Relaxed structures from a DFT study of RuCpEt(CO)2 adsorbed on dried amorphous SiO2, with strained, exposed Si and 1.4 free OH per nm²

They can include metastable forms and reference structures, such as a clean host or a free molecule. Learned potentials proposed many of the starting structures, and made any amorphous part.

A slab (C9H18O60RuSi29), relaxed in r2SCAN+rVV10 with the first 34 atoms held:
117
Lattice="12.0481 0 0 -0.1842 12.0409 0 0 0 31" pbc="T T F"
H 6.495 8.504 5
H 1.397 2.37 5.221
H 5.891 4.253 5.189
H 11.44 11.547 5.236
O 0.269 11.591 5.618
O 0.771 2.226 5.933
O 8.161 3.645 6.092
H 10.633 4.226 6.212
Si 6.606 3.958 6.436
Si 6.571 8.685 6.449
Si 0.771 0.764 6.654
O 7.192 10.182 6.744
H 2.94 4.14 6.884
Si 9.444 3.98 7.027
O 5.941 2.668 7.147
O 7.549 7.546 7.092
O 5.076 8.57 7.086
O 2.237 0.405 7.21
O 6.488 5.182 7.481
O 9.145 0.083 7.704
O 11.695 0.874 7.784
O 9.067 5.368 7.81
O 3.884 10.753 7.875
O 9.703 2.679 7.951
Si 7.654 6.183 7.968
Si 7.948 10.878 8
Si 3.326 0.06 8.346
Si 10.2 1.178 8.301
Si 4.285 9.267 8.312
O 8.806 9.659 8.647
O 2.967 8.441 8.835
O 6.863 11.426 9.101
O 5.329 9.28 9.562
O 2.308 11.819 9.685
Si 2.98 4.297 8.354
O 3.069 5.888 8.524
Si 5.342 2.506 8.634
O 4.484 1.143 8.653
O 4.333 3.697 9.007
O 1.745 3.645 9.206
O 7.392 6.405 9.55
O 6.593 2.648 9.647
Si 2.864 7.043 9.608
O 10.471 1.08 9.869
O 1.409 6.795 10.284
Si 9.113 9.523 10.278
O 9.172 3.245 10.549
O 4.096 7.124 10.67
O 10.529 10.163 10.732
Si 7.077 11.621 10.68
O 8.121 0.937 10.846
Si 7.736 2.515 10.757
Si 1.372 3.323 10.761
O 9.017 7.992 10.781
Si 10.458 2.297 10.926
O 11.815 3.157 10.889
Si 7.739 7.006 11.014
Si 5.053 8.42 10.956
O 7.959 10.337 11.084
Si 2.032 0.29 11.163
O 2.1 1.934 11.229
O 6.455 7.868 11.519
O 0.319 11.908 11.502
O 5.801 11.923 11.646
O 1.788 4.623 11.688
Si 1.211 6.168 11.771
O 4.317 9.392 12.01
Si 11.343 10.752 12.016
O 8.058 5.877 12.13
O 7.211 2.951 12.194
O 10.217 1.588 12.337
O 2.834 11.641 12.255
O 11.753 6.115 12.365
O 0.232 9.546 12.562
O 1.957 7.3 12.697
Si 3.616 10.436 13.026
Si 9.345 0.516 13.236
O 10.271 11.326 13.152
Si 6.277 0.069 13.277
O 7.708 11.711 13.313
Si 1.21 8.575 13.425
H 3.691 2.159 13.648
Si 7.55 2.647 13.757
H 1.14 3.059 13.768
Si 8.259 5.713 13.756
O 2.478 9.561 13.872
O 4.861 11.175 13.867
O 6.265 1.566 13.994
Si 11.389 6.355 13.961
O 9.781 6.203 14.091
O 8.827 1.737 14.254
O 7.86 4.174 14.257
O 0.113 7.776 14.382
C 3.037 2.105 14.504
C 1.69 2.581 14.562
O 4.448 5.912 14.577
H 6.367 6.572 14.569
O 7.316 6.736 14.571
O 11.958 5.162 14.891
H 0.846 5.127 15.134
C 3.868 5.098 15.164
C 3.364 1.547 15.763
C 1.2 2.327 15.867
H 4.312 1.105 16.026
Ru 2.964 3.775 16.077
H 0.217 2.595 16.226
H 6.274 4.417 16.347
H 6.02 2.672 16.358
C 2.231 1.69 16.619
C 5.957 3.577 16.967
C 2.176 5.026 17.198
C 4.569 3.786 17.538
H 2.158 1.355 17.641
H 6.695 3.479 17.772
O 1.699 5.792 17.91
H 4.544 4.711 18.114
H 4.295 2.976 18.217

A slab (C9H18O60RuSi29), relaxed in r2SCAN+rVV10 with the first 34 atoms held:
117
Lattice="12.0481 0 0 -0.1842 12.0409 0 0 0 31" pbc="T T F"
H 6.495 8.504 5
H 1.397 2.37 5.221
H 5.891 4.253 5.189
H 11.44 11.547 5.236
O 0.269 11.591 5.618
O 0.771 2.226 5.933
O 8.161 3.645 6.092
H 10.633 4.226 6.212
Si 6.606 3.958 6.436
Si 6.571 8.685 6.449
Si 0.771 0.764 6.654
O 7.192 10.182 6.744
H 2.94 4.14 6.884
Si 9.444 3.98 7.027
O 5.941 2.668 7.147
O 7.549 7.546 7.092
O 5.076 8.57 7.086
O 2.237 0.405 7.21
O 6.488 5.182 7.481
O 9.145 0.083 7.704
O 11.695 0.874 7.784
O 9.067 5.368 7.81
O 3.884 10.753 7.875
O 9.703 2.679 7.951
Si 7.654 6.183 7.968
Si 7.948 10.878 8
Si 3.326 0.06 8.346
Si 10.2 1.178 8.301
Si 4.285 9.267 8.312
O 8.806 9.659 8.647
O 2.967 8.441 8.835
O 6.863 11.426 9.101
O 5.329 9.28 9.562
O 2.308 11.819 9.685
Si 2.985 4.292 8.352
O 3.09 5.885 8.504
Si 5.344 2.502 8.635
O 4.485 1.14 8.651
O 4.337 3.693 9.009
O 1.749 3.646 9.205
O 6.597 2.636 9.647
O 7.394 6.404 9.553
Si 2.87 7.033 9.589
O 10.463 1.081 9.871
O 1.409 6.77 10.244
Si 9.111 9.525 10.277
O 9.167 3.244 10.55
O 4.097 7.113 10.66
O 10.526 10.164 10.725
Si 7.069 11.618 10.683
Si 7.731 2.516 10.768
Si 1.374 3.321 10.763
O 9.015 7.994 10.783
O 8.112 0.935 10.874
Si 10.457 2.3 10.926
O 11.813 3.163 10.882
Si 7.736 7.011 11.015
Si 5.046 8.416 10.951
O 7.956 10.336 11.083
Si 2.028 0.288 11.162
O 2.089 1.929 11.229
O 6.447 7.867 11.52
O 0.316 11.897 11.504
O 5.785 11.907 11.639
O 1.807 4.622 11.677
Si 1.221 6.162 11.738
O 4.297 9.377 12.004
Si 11.327 10.754 12.016
O 8.061 5.899 12.146
O 7.204 2.976 12.197
O 10.217 1.599 12.343
O 11.764 6.092 12.333
O 2.829 11.641 12.253
O 1.945 7.327 12.638
O 0.189 9.541 12.587
Si 3.603 10.43 13.017
O 10.245 11.332 13.138
Si 9.318 0.522 13.222
Si 6.254 0.065 13.273
O 7.687 11.707 13.314
Si 1.197 8.568 13.411
H 4.885 5.914 13.662
Si 7.511 2.642 13.764
Si 8.277 5.689 13.759
Si 11.427 6.309 13.93
O 2.453 9.566 13.858
O 4.851 11.151 13.863
O 6.233 1.563 13.968
O 9.831 6.089 14.076
O 8.803 1.743 14.24
O 7.836 4.172 14.27
O 0.124 7.727 14.367
C 4.289 6.268 14.49
O 7.378 6.747 14.572
H 2.716 4.682 14.709
O 0.089 5.171 14.855
H 11.625 4.368 14.983
C 3.145 5.611 15.045
H 5.265 8.202 15.004
H 6.768 6.403 15.245
C 4.483 7.482 15.192
C 2.629 6.441 16.073
C 3.456 7.586 16.186
O 6.209 3.15 16.51
C 5.649 4.159 16.566
Ru 4.736 5.76 16.672
H 1.767 6.218 16.68
H 3.318 8.408 16.87
H 2.134 3.958 17.397
H 3.482 2.883 17.741
C 6.023 6.457 17.813
C 2.909 3.727 18.131
C 3.797 4.92 18.433
O 6.817 6.902 18.516
H 3.222 5.747 18.855
H 2.403 3.384 19.041
H 4.555 4.648 19.167

A slab (C9H18O60RuSi29), relaxed in r2SCAN+rVV10 with the first 34 atoms held:
117
Lattice="12.0481 0 0 -0.1842 12.0409 0 0 0 31" pbc="T T F"
H 6.495 8.504 5
H 1.397 2.37 5.221
H 5.891 4.253 5.189
H 11.44 11.547 5.236
O 0.269 11.591 5.618
O 0.771 2.226 5.933
O 8.161 3.645 6.092
H 10.633 4.226 6.212
Si 6.606 3.958 6.436
Si 6.571 8.685 6.449
Si 0.771 0.764 6.654
O 7.192 10.182 6.744
H 2.94 4.14 6.884
Si 9.444 3.98 7.027
O 5.941 2.668 7.147
O 7.549 7.546 7.092
O 5.076 8.57 7.086
O 2.237 0.405 7.21
O 6.488 5.182 7.481
O 9.145 0.083 7.704
O 11.695 0.874 7.784
O 9.067 5.368 7.81
O 3.884 10.753 7.875
O 9.703 2.679 7.951
Si 7.654 6.183 7.968
Si 7.948 10.878 8
Si 3.326 0.06 8.346
Si 10.2 1.178 8.301
Si 4.285 9.267 8.312
O 8.806 9.659 8.647
O 2.967 8.441 8.835
O 6.863 11.426 9.101
O 5.329 9.28 9.562
O 2.308 11.819 9.685
Si 2.981 4.297 8.356
O 3.07 5.889 8.524
Si 5.342 2.506 8.634
O 4.484 1.142 8.652
O 4.336 3.698 9.005
O 1.747 3.647 9.21
O 6.596 2.643 9.645
O 7.392 6.407 9.55
Si 2.866 7.042 9.609
O 10.461 1.075 9.87
O 1.416 6.794 10.293
Si 9.116 9.528 10.276
O 9.173 3.243 10.548
O 4.103 7.122 10.668
O 10.53 10.171 10.726
Si 7.073 11.622 10.681
Si 7.735 2.52 10.761
Si 1.375 3.32 10.767
O 9.021 7.996 10.783
O 8.112 0.94 10.867
Si 10.46 2.294 10.926
O 11.818 3.149 10.881
Si 7.743 7.008 11.009
Si 5.056 8.419 10.956
O 7.961 10.34 11.085
Si 2.032 0.294 11.161
O 2.111 1.934 11.225
O 6.464 7.876 11.523
O 0.314 11.925 11.498
O 5.796 11.913 11.646
O 1.784 4.62 11.692
Si 1.209 6.162 11.778
O 4.323 9.379 12.021
Si 11.342 10.767 12.009
O 8.064 5.89 12.135
O 7.212 2.978 12.192
O 2.835 11.621 12.234
O 10.216 1.589 12.338
O 11.738 6.111 12.349
O 0.238 9.564 12.546
O 1.937 7.302 12.708
Si 3.611 10.43 13.023
O 10.258 11.325 13.144
Si 9.335 0.52 13.232
Si 6.269 0.071 13.277
O 7.699 11.704 13.326
Si 1.197 8.587 13.421
Si 7.533 2.655 13.753
Si 8.249 5.7 13.758
H 1.282 3.121 13.912
Si 11.386 6.373 13.937
O 2.473 9.559 13.873
O 4.855 11.171 13.867
O 6.252 1.572 13.977
H 3.553 1.669 14.033
H 3.796 4.005 13.96
O 9.774 6.212 14.088
O 8.812 1.744 14.243
O 7.851 4.176 14.274
O 0.066 7.814 14.365
H 7.274 7.574 14.494
C 2.663 1.505 14.619
C 1.475 2.281 14.56
O 7.205 6.622 14.581
H 5.004 5.091 14.657
O 0.041 5.2 14.801
C 4.068 4.557 14.863
H 3.297 5.318 15.017
C 0.568 1.76 15.539
C 2.51 0.526 15.632
H 11.628 2.144 15.74
H 0.401 5.425 15.666
H 4.962 2.869 15.891
H 3.061 11.832 15.922
C 4.227 3.655 16.077
C 1.201 0.68 16.198
Ru 2.42 2.597 16.607
H 4.579 4.236 16.929
H 0.781 0.083 16.992
C 1.756 4.202 17.182
O 1.3 5.228 17.473
C 3.183 2.276 18.268
O 3.655 2.061 19.294

A slab (C9H18O60RuSi29), relaxed in r2SCAN+rVV10 with the first 34 atoms held:
117
Lattice="12.0481 0 0 -0.1842 12.0409 0 0 0 31" pbc="T T F"
H 6.495 8.504 5
H 1.397 2.37 5.221
H 5.891 4.253 5.189
H 11.44 11.547 5.236
O 0.269 11.591 5.618
O 0.771 2.226 5.933
O 8.161 3.645 6.092
H 10.633 4.226 6.212
Si 6.606 3.958 6.436
Si 6.571 8.685 6.449
Si 0.771 0.764 6.654
O 7.192 10.182 6.744
H 2.94 4.14 6.884
Si 9.444 3.98 7.027
O 5.941 2.668 7.147
O 7.549 7.546 7.092
O 5.076 8.57 7.086
O 2.237 0.405 7.21
O 6.488 5.182 7.481
O 9.145 0.083 7.704
O 11.695 0.874 7.784
O 9.067 5.368 7.81
O 3.884 10.753 7.875
O 9.703 2.679 7.951
Si 7.654 6.183 7.968
Si 7.948 10.878 8
Si 3.326 0.06 8.346
Si 10.2 1.178 8.301
Si 4.285 9.267 8.312
O 8.806 9.659 8.647
O 2.967 8.441 8.835
O 6.863 11.426 9.101
O 5.329 9.28 9.562
O 2.308 11.819 9.685
Si 2.979 4.296 8.356
O 3.065 5.889 8.52
Si 5.341 2.507 8.635
O 4.483 1.143 8.652
O 4.335 3.699 9.004
O 1.747 3.651 9.216
O 6.595 2.643 9.646
O 7.399 6.401 9.555
Si 2.865 7.041 9.606
O 10.469 1.078 9.869
O 1.415 6.795 10.292
Si 9.113 9.522 10.275
O 9.175 3.244 10.537
O 4.098 7.122 10.665
O 10.53 10.165 10.718
Si 7.075 11.619 10.68
Si 7.739 2.517 10.755
Si 1.376 3.325 10.774
O 9.018 7.992 10.785
O 8.117 0.937 10.857
Si 10.461 2.298 10.922
O 11.816 3.159 10.89
Si 7.738 7.008 11.019
Si 5.053 8.417 10.954
O 7.961 10.338 11.083
Si 2.031 0.298 11.16
O 2.1 1.936 11.23
O 6.456 7.874 11.519
O 0.315 11.917 11.493
O 5.794 11.91 11.64
O 1.79 4.624 11.699
Si 1.222 6.165 11.778
O 4.307 9.382 12.01
Si 11.339 10.762 11.998
O 7.234 2.969 12.193
O 8.066 5.9 12.156
O 10.213 1.595 12.337
O 2.828 11.643 12.252
O 11.755 6.115 12.363
O 0.231 9.556 12.542
O 1.952 7.308 12.705
O 4.921 5.052 13.05
Si 3.614 10.443 13.013
O 10.264 11.327 13.136
Si 9.335 0.515 13.224
Si 6.268 0.065 13.271
O 7.701 11.704 13.311
Si 1.2 8.589 13.41
Si 7.542 2.64 13.751
Si 8.265 5.693 13.77
O 2.47 9.57 13.867
O 4.858 11.164 13.863
O 6.261 1.562 13.97
Si 11.404 6.371 13.952
C 4.557 5.099 14.144
O 9.801 6.158 14.104
O 8.822 1.731 14.25
O 7.863 4.16 14.278
O 0.089 7.806 14.372
O 7.337 6.701 14.632
H 11.89 4.388 14.901
O 0.11 5.31 14.921
H 6.491 6.347 14.927
O 1.996 3.01 15.159
H 3.694 8.123 15.302
C 2.741 3.845 15.439
H 5.5 2.984 15.643
Ru 3.933 5.185 15.883
C 3.697 7.449 16.143
H 1.544 6.915 16.366
C 5.295 3.632 16.491
C 2.562 6.824 16.709
H 5.865 7.381 16.729
H 6.223 4.147 16.753
C 4.855 7.034 16.879
H 3.9 2.212 17.361
C 4.787 2.782 17.643
C 3.01 6.013 17.803
C 4.415 6.16 17.908
H 5.551 2.059 17.955
H 2.384 5.412 18.444
H 4.524 3.373 18.523
H 5.051 5.663 18.623
